Relaxed crystal structures

AuSn4 (Ccce), relaxed in PBEsol:
{"group": "Ccce", "origin": 2, "cell": {"a": 6.538, "b": 11.707, "c": 6.504}, "sites": [["Au", "4a", 0, 0.25, 0.25], ["Sn", "16i", 0.1625, 0.1198, 0.5835]]}
